Relaxed crystal structures

BiGaTe2 (R-3m), relaxed in r2SCAN+rVV10:
{"group": "R-3m", "cell": {"a": 4.417, "c": 21.507}, "sites": [["Bi", "3a", 0, 0, 0], ["Ga", "3b", 0, 0, 0.5], ["Te", "6c", 0, 0, 0.2466]]}

GaSbTe2 (R-3m), relaxed in r2SCAN+rVV10:
{"group": "R-3m", "cell": {"a": 4.338, "c": 21.203}, "sites": [["Sb", "3a", 0, 0, 0], ["Ga", "3b", 0, 0, 0.5], ["Te", "6c", 0, 0, 0.2475]]}

GaAsTe2 (R-3m), relaxed in r2SCAN+rVV10:
{"group": "R-3m", "cell": {"a": 4.165, "c": 20.426}, "sites": [["As", "3a", 0, 0, 0], ["Ga", "3b", 0, 0, 0.5], ["Te", "6c", 0, 0, 0.2509]]}
